Relaxed structures: Al0.125Ga0.875As/In0.4375Ga0.5625P on GaAs(001)

Each layer is strained to the substrate's lattice, and an alloy is one quasirandom cell.

A superlattice of the two layers (Al4As24Ga34In10P24), relaxed in r2SCAN:
96
Lattice="7.9917 0 0 0 7.9917 0 0 0 33.7886" pbc="T T T"
Ga 4.01 4.011 0.729
Ga 7.976 4.01 0.669
Ga 4.01 7.976 0.731
Al 7.975 7.975 0.678
As 1.983 3.994 2.1
As 6.008 4.011 2.134
As 1.982 7.991 2.099
As 6.01 7.974 2.134
Ga 1.992 1.997 3.522
Al 5.999 1.996 3.526
Ga 1.992 5.992 3.521
Ga 6 5.992 3.554
As 0 1.996 4.945
As 3.996 1.999 4.935
As 3.987 5.992 4.945
As 0.008 5.993 4.956
Ga 0.005 0.001 6.365
Ga 3.991 0.001 6.36
Ga 0.005 3.993 6.363
Ga 3.991 3.993 6.36
As 1.997 0 7.781
As 5.996 -0.001 7.775
As 1.998 3.995 7.779
As 5.995 3.995 7.773
Ga 1.994 2 9.193
Ga 5.999 1.999 9.192
Ga 1.995 5.991 9.195
Ga 5.999 5.991 9.194
As 0.002 1.996 10.621
As 3.995 1.998 10.592
As 0.003 5.995 10.624
As 3.995 5.993 10.598
Al 0.002 0.001 12.044
Ga 3.995 0.003 12.004
Ga 0.002 3.994 12.044
Ga 3.996 3.993 12.004
As 2.022 0.004 13.443
As 5.973 0.013 13.431
As 2.026 3.991 13.448
As 5.969 3.983 13.438
Ga 5.952 5.997 14.826
Ga 2.05 1.994 14.879
Al 5.95 1.993 14.872
Ga 2.048 5.997 14.858
As 7.98 5.996 16.15
As 7.991 1.995 16.185
As 4.02 6.002 16.335
As 4.003 1.989 16.377
Ga 4.012 4.015 17.776
In 7.97 4.013 17.791
Ga 4.011 7.971 17.816
In 7.971 7.973 17.798
P 5.877 3.994 19.228
P 2.107 4.086 19.154
P 2.089 7.902 19.193
P 5.898 0.004 19.266
In 2.046 2.016 20.603
Ga 5.933 2.017 20.58
Ga 2.052 5.976 20.56
Ga 5.94 5.977 20.561
P 7.988 5.908 21.809
P 7.871 2.097 21.928
P 4 5.993 21.945
P 4.109 1.996 22.066
Ga 4.025 4.032 23.306
Ga 7.946 4.041 23.282
Ga 4.035 7.954 23.313
In 7.953 7.96 23.306
P 2.109 0.003 24.646
P 2 4 24.551
P 5.974 4.107 24.672
P 5.881 7.887 24.766
In 2.068 2.028 26.14
In 5.938 2.025 26.143
In 2.057 5.97 26.138
Ga 5.937 5.974 26.138
P 7.884 5.989 27.443
P 0.007 2.001 27.567
P 4.109 5.97 27.66
P 4.005 2.014 27.785
In 7.952 4.037 29.026
In 7.954 7.949 29.015
Ga 4.04 7.951 29.035
Ga 4.038 4.031 29.064
P 2.089 4.114 30.393
P 2.095 7.87 30.379
P 5.904 3.999 30.523
P 5.902 7.987 30.509
In 2.027 1.994 31.771
Ga 5.95 1.996 31.83
Ga 2.04 5.994 31.809
Ga 5.958 5.995 31.834
P 0.007 5.998 33.11
P 7.901 1.991 33.179
P 3.993 5.994 33.188
P 4.073 1.996 33.254
